Relaxed crystal structures

AgCd2AsI2 (I-4m2), relaxed in r2SCAN:
{"group": "I-4m2", "cell": {"a": 4.584, "c": 19.563}, "sites": [["As", "2a", 0, 0, 0], ["Cd", "4f", 0, 0.5, 0.0602], ["I", "4e", 0, 0, 0.3357], ["Ag", "2d", 0, 0.5, 0.75]]}

Ag4AsSe4I (I-4), relaxed in r2SCAN:
{"group": "I-4", "cell": {"a": 8.94, "c": 6.57}, "sites": [["As", "2a", 0, 0, 0], ["I", "2d", 0, 0.5, 0.75], ["Ag", "8g", 0.27, 0.4187, -0.0218], ["Se", "8g", 0.077, 0.2114, 0.1916]]}

Li4AsSe4I (I-4), no spin, relaxed in r2SCAN:
{"group": "I-4", "cell": {"a": 9.16, "c": 6.037}, "sites": [["As", "2a", 0, 0, 0], ["I", "2d", 0, 0.5, 0.75], ["Li", "8g", 0.2232, 0.3845, -0.0088], ["Se", "8g", 0.0766, 0.1955, 0.2196]]}

Ag3Hg2AsI4 (I-4m2), relaxed in r2SCAN:
{"group": "I-4m2", "cell": {"a": 4.655, "c": 32.415}, "sites": [["As", "2a", 0, 0, 0], ["Hg", "4f", 0, 0.5, 0.033], ["I", "4e", 0, 0, 0.4015], ["Ag", "4f", 0, 0.5, 0.8513], ["I", "4e", 0, 0, 0.1994], ["Ag", "2c", 0, 0.5, 0.25]]}

Cu2Hg2AsI3 (P-4m2), relaxed in r2SCAN:
{"group": "P-4m2", "cell": {"a": 4.501, "c": 12.209}, "sites": [["As", "1a", 0, 0, 0], ["Hg", "2g", 0, 0.5, 0.0957], ["I", "2f", 0.5, 0.5, 0.274], ["Cu", "2g", 0, 0.5, 0.6143], ["I", "1d", 0, 0, 0.5]]}

Ag2Hg2AsI3 (P-4m2), relaxed in r2SCAN:
{"group": "P-4m2", "cell": {"a": 4.655, "c": 12.926}, "sites": [["As", "1a", 0, 0, 0], ["Hg", "2g", 0, 0.5, 0.0827], ["I", "2f", 0.5, 0.5, 0.2468], ["Ag", "2g", 0, 0.5, 0.6273], ["I", "1d", 0, 0, 0.5]]}

Ag2Hg2AsI2Br (P-4m2), relaxed in r2SCAN:
{"group": "P-4m2", "cell": {"a": 4.646, "c": 12.477}, "sites": [["As", "1a", 0, 0, 0], ["Hg", "2g", 0, 0.5, 0.086], ["I", "2f", 0.5, 0.5, 0.2559], ["Ag", "2g", 0, 0.5, 0.6161], ["Br", "1d", 0, 0, 0.5]]}

Ag2Hg2AsI3 (Pmc21), no spin, relaxed in r2SCAN:
{"group": "Pmc2_1", "cell": {"a": 4.75, "b": 15.529, "c": 7.506}, "sites": [["As", "2b", 0.5, 0.1066, 0.5], ["Hg", "2b", 0.5, 0.0107, 0.7694], ["Hg", "2a", 0, 0.1657, 0.4718], ["I", "2a", 0, 0.1334, 0.0134], ["I", "2a", 0, 0.3558, 0.5418], ["I", "2b", 0.5, 0.3962, 0.0298], ["Ag", "2a", 0, 0.3056, 0.9171], ["Ag", "2b", 0.5, 0.4333, 0.3983]]}

Ag4AsTe4I (I-4), no spin, relaxed in r2SCAN:
{"group": "I-4", "cell": {"a": 9.815, "c": 6.578}, "sites": [["As", "2a", 0, 0, 0], ["I", "2d", 0, 0.5, 0.75], ["Ag", "8g", 0.2351, 0.4011, -0.0193], ["Te", "8g", 0.0846, 0.2097, 0.2124]]}

Ag4AsSe4Cl (I-4), relaxed in r2SCAN:
{"group": "I-4", "cell": {"a": 8.655, "c": 6.549}, "sites": [["As", "2a", 0, 0, 0], ["Cl", "2d", 0, 0.5, 0.75], ["Ag", "8g", 0.2583, 0.4316, -0.0307], ["Se", "8g", 0.0863, 0.2155, 0.1912]]}

AgCl (F-43m), no spin, relaxed in r2SCAN:
{"group": "F-43m", "cell": {"a": 5.989}, "sites": [["Ag", "4a", 0, 0, 0], ["Cl", "4c", 0.25, 0.25, 0.25]]}

Ag4AsSe4Cl (P21), relaxed in r2SCAN:
{"group": "P2_1", "cell": {"a": 6.999, "b": 6.748, "c": 11.401, "beta": 110.88}, "sites": [["As", "2a", 0.9131, 0, 0.6878], ["Se", "2a", 0.8867, 0.3432, 0.7241], ["Se", "2a", 0.8154, 0.8215, 0.8369], ["Se", "2a", 0.665, 0.9097, 0.4948], ["Se", "2a", 0.2442, 0.9032, 0.7066], ["Cl", "2a", 0.5046, 0.4336, 0.9045], ["Ag", "2a", 0.1027, 0.8885, 0.0425], ["Ag", "2a", 0.2868, 1.0206, 0.4972], ["Ag", "2a", 0.5752, 1.06, 0.897], ["Ag", "2a", 0.8211, 1.0178, 0.3257]]}

Ag4AsSe4Cl (P4/n), relaxed in r2SCAN:
{"group": "P4/n", "origin": 2, "cell": {"a": 8.767, "c": 6.396}, "sites": [["As", "2b", 0.25, 0.75, 0.5], ["Cl", "2c", 0.25, 0.25, 0.8145], ["Se", "8g", 0.3326, 0.529, 0.3147], ["Ag", "8g", 0.1703, 0.5247, 0.9798]]}
